Relaxed crystal structures

TaFeRuSi (F-43m), relaxed in r2SCAN:
{"group": "F-43m", "cell": {"a": 5.995}, "sites": [["Ta", "4b", 0.5, 0.5, 0.5], ["Fe", "4c", 0.25, 0.25, 0.25], ["Ru", "4d", 0.75, 0.75, 0.75], ["Si", "4a", 0, 0, 0]]}

TiTaFe4Sn2 (P4/mmm), relaxed in r2SCAN:
{"group": "P4/mmm", "cell": {"a": 4.333, "c": 6.196}, "sites": [["Ta", "1a", 0, 0, 0], ["Ti", "1d", 0.5, 0.5, 0.5], ["Sn", "1b", 0, 0, 0.5], ["Sn", "1c", 0.5, 0.5, 0], ["Fe", "4i", 0, 0.5, 0.2492]]}

HfTaFe4Sn2 (P4/mmm), relaxed in r2SCAN:
{"group": "P4/mmm", "cell": {"a": 4.389, "c": 6.281}, "sites": [["Ta", "1a", 0, 0, 0], ["Hf", "1d", 0.5, 0.5, 0.5], ["Sn", "1b", 0, 0, 0.5], ["Sn", "1c", 0.5, 0.5, 0], ["Fe", "4i", 0, 0.5, 0.2416]]}

Ti3Ta2Fe10Sn5 (I4/mmm), relaxed in r2SCAN:
{"group": "I4/mmm", "cell": {"a": 4.378, "c": 30.299}, "sites": [["Ti", "2a", 0, 0, 0], ["Ti", "4e", 0, 0, 0.2003], ["Ta", "4e", 0, 0, 0.3998], ["Sn", "2b", 0, 0, 0.5], ["Sn", "4e", 0, 0, 0.1001], ["Sn", "4e", 0, 0, 0.2995], ["Fe", "8g", 0, 0.5, 0.0503], ["Fe", "8g", 0, 0.5, 0.1498], ["Fe", "4d", 0, 0.5, 0.25]]}

Fe2TaSn (Fm-3m), relaxed in r2SCAN:
{"group": "Fm-3m", "cell": {"a": 6.17}, "sites": [["Ta", "4b", 0.5, 0.5, 0.5], ["Fe", "8c", 0.25, 0.25, 0.25], ["Sn", "4a", 0, 0, 0]]}

TiTa2NbFe8Sn4 (P4/mmm), relaxed in r2SCAN:
{"group": "P4/mmm", "cell": {"a": 6.218, "c": 6.067}, "sites": [["Ti", "1a", 0, 0, 0], ["Nb", "1c", 0.5, 0.5, 0], ["Ta", "2e", 0, 0.5, 0.5], ["Sn", "2f", 0, 0.5, 0], ["Sn", "1b", 0, 0, 0.5], ["Sn", "1d", 0.5, 0.5, 0.5], ["Fe", "8r", 0.25, 0.25, 0.2513]]}

Ta3Fe6GaSn2 (Immm), relaxed in r2SCAN:
{"group": "Immm", "cell": {"a": 4.298, "b": 12.9, "c": 6.161}, "sites": [["Ga", "2a", 0, 0, 0], ["Sn", "4g", 0, 0.3332, 0], ["Ta", "2c", 0.5, 0.5, 0], ["Ta", "4h", 0, 0.3364, 0.5], ["Fe", "4j", 0.5, 0, 0.2424], ["Fe", "8l", 0, 0.1634, 0.2458]]}

TiTa2Fe4IrSn3 (I-4m2), relaxed in r2SCAN:
{"group": "I-4m2", "cell": {"a": 4.364, "c": 18.527}, "sites": [["Ti", "2a", 0, 0, 0], ["Ta", "4e", 0, 0, 0.3352], ["Sn", "2b", 0, 0, 0.5], ["Sn", "4e", 0, 0, 0.165], ["Fe", "4f", 0, 0.5, 0.0821], ["Fe", "4f", 0, 0.5, 0.9142], ["Ir", "2c", 0, 0.5, 0.25]]}

TiTa2Fe4IrSn3 (I-4m2), relaxed in PBEsol:
{"group": "I-4m2", "cell": {"a": 4.308, "c": 18.216}, "sites": [["Ti", "2a", 0, 0, 0], ["Ta", "4e", 0, 0, 0.3368], ["Sn", "2b", 0, 0, 0.5], ["Sn", "4e", 0, 0, 0.1649], ["Fe", "4f", 0, 0.5, 0.0817], ["Fe", "4f", 0, 0.5, 0.9167], ["Ir", "2c", 0, 0.5, 0.25]]}

TiTa7Fe4Ir6Sn8 (P-4m2), relaxed in PBEsol:
{"group": "P-4m2", "cell": {"a": 4.339, "c": 24.53}, "sites": [["Ti", "1a", 0, 0, 0], ["Ta", "2f", 0.5, 0.5, 0.1203], ["Ta", "2e", 0, 0, 0.2472], ["Ta", "2f", 0.5, 0.5, 0.3737], ["Ta", "1d", 0, 0, 0.5], ["Sn", "1b", 0.5, 0.5, 0], ["Sn", "2e", 0, 0, 0.1216], ["Sn", "2f", 0.5, 0.5, 0.2474], ["Sn", "2e", 0, 0, 0.3737], ["Sn", "1c", 0.5, 0.5, 0.5], ["Fe", "2g", 0, 0.5, 0.0605], ["Fe", "2g", 0, 0.5, 0.9388], ["Ir", "2g", 0, 0.5, 0.1852], ["Ir", "2g", 0, 0.5, 0.6894], ["Ir", "2g", 0, 0.5, 0.4368]]}

TiTa7Fe4Ir6Sn8 (P-4m2), relaxed in r2SCAN:
{"group": "P-4m2", "cell": {"a": 4.376, "c": 24.724}, "sites": [["Ti", "1a", 0, 0, 0], ["Ta", "2f", 0.5, 0.5, 0.1229], ["Ta", "2e", 0, 0, 0.2491], ["Ta", "2f", 0.5, 0.5, 0.3746], ["Ta", "1d", 0, 0, 0.5], ["Sn", "1b", 0.5, 0.5, 0], ["Sn", "2e", 0, 0, 0.1234], ["Sn", "2f", 0.5, 0.5, 0.2494], ["Sn", "2e", 0, 0, 0.3746], ["Sn", "1c", 0.5, 0.5, 0.5], ["Fe", "2g", 0, 0.5, 0.0616], ["Fe", "2g", 0, 0.5, 0.9361], ["Ir", "2g", 0, 0.5, 0.1877], ["Ir", "2g", 0, 0.5, 0.688], ["Ir", "2g", 0, 0.5, 0.4373]]}

TiTa7Fe4Ir6Sn8 (Pmm2), relaxed in r2SCAN:
{"group": "Pmm2", "cell": {"a": 4.381, "b": 4.386, "c": 24.702}, "sites": [["Ti", "1d", 0.5, 0.5, 0.1246], ["Ta", "1a", 0, 0, 0.0008], ["Ta", "1d", 0.5, 0.5, 0.8771], ["Ta", "1a", 0, 0, 0.249], ["Ta", "1a", 0, 0, 0.7502], ["Ta", "1d", 0.5, 0.5, 0.3743], ["Ta", "1d", 0.5, 0.5, 0.6249], ["Ta", "1a", 0, 0, 0.4996], ["Sn", "1d", 0.5, 0.5, 0.0006], ["Sn", "1a", 0, 0, 0.1247], ["Sn", "1a", 0, 0, 0.876], ["Sn", "1d", 0.5, 0.5, 0.2492], ["Sn", "1d", 0.5, 0.5, 0.7503], ["Sn", "1a", 0, 0, 0.3746], ["Sn", "1a", 0, 0, 0.625], ["Sn", "1d", 0.5, 0.5, 0.4998], ["Fe", "1b", 0, 0.5, 0.0618], ["Fe", "1c", 0.5, 0, 0.9391], ["Fe", "1b", 0, 0.5, 0.9368], ["Fe", "1c", 0.5, 0, 0.0617], ["Ir", "1b", 0, 0.5, 0.188], ["Ir", "1c", 0.5, 0, 0.812], ["Ir", "1b", 0, 0.5, 0.6879], ["Ir", "1c", 0.5, 0, 0.3123], ["Ir", "1b", 0, 0.5, 0.4374], ["Ir", "1c", 0.5, 0, 0.5627]]}

TiTa7Fe4Ir6Sn8 (R3m), relaxed in r2SCAN:
{"group": "R3m", "cell": {"a": 4.37, "c": 85.718}, "sites": [["Ti", "3a", 0, 0, 0.6889], ["Ta", "3a", 0, 0, 0.0634], ["Ta", "3a", 0, 0, 0.1872], ["Ta", "3a", 0, 0, 0.3127], ["Ta", "3a", 0, 0, 0.4368], ["Ta", "3a", 0, 0, 0.5624], ["Ta", "3a", 0, 0, 0.8121], ["Ta", "3a", 0, 0, 0.9375], ["Sn", "3a", 0, 0, 0.0017], ["Sn", "3a", 0, 0, 0.1247], ["Sn", "3a", 0, 0, 0.25], ["Sn", "3a", 0, 0, 0.3755], ["Sn", "3a", 0, 0, 0.4998], ["Sn", "3a", 0, 0, 0.6251], ["Sn", "3a", 0, 0, 0.75], ["Sn", "3a", 0, 0, 0.8749], ["Fe", "3a", 0, 0, 0.0328], ["Fe", "3a", 0, 0, 0.4066], ["Fe", "3a", 0, 0, 0.3446], ["Fe", "3a", 0, 0, 0.7193], ["Ir", "3a", 0, 0, 0.156], ["Ir", "3a", 0, 0, 0.2812], ["Ir", "3a", 0, 0, 0.5311], ["Ir", "3a", 0, 0, 0.6563], ["Ir", "3a", 0, 0, 0.7811], ["Ir", "3a", 0, 0, 0.9062]]}

TiTa7Fe4Ir6Sn8 (P-421m), relaxed in r2SCAN:
{"group": "P-42_1m", "cell": {"a": 6.2, "c": 24.706}, "sites": [["Ti", "2c", 0, 0.5, 0.124], ["Ta", "2a", 0, 0, 0], ["Ta", "2c", 0, 0.5, 0.8764], ["Ta", "4d", 0, 0, 0.2495], ["Ta", "2c", 0, 0.5, 0.3746], ["Ta", "2c", 0, 0.5, 0.6251], ["Ta", "2b", 0, 0, 0.5], ["Sn", "2c", 0, 0.5, 0.0011], ["Sn", "4d", 0, 0, 0.1244], ["Sn", "2c", 0, 0.5, 0.2488], ["Sn", "2c", 0, 0.5, 0.7498], ["Sn", "4d", 0, 0, 0.3748], ["Sn", "2c", 0, 0.5, 0.4999], ["Fe", "4e", 0.2498, 0.7498, 0.0613], ["Fe", "4e", 0.2471, 0.7471, 0.9376], ["Ir", "4e", 0.2523, 0.7523, 0.1881], ["Ir", "4e", 0.2504, 0.7504, 0.6877], ["Ir", "4e", 0.2501, 0.7501, 0.4374]]}
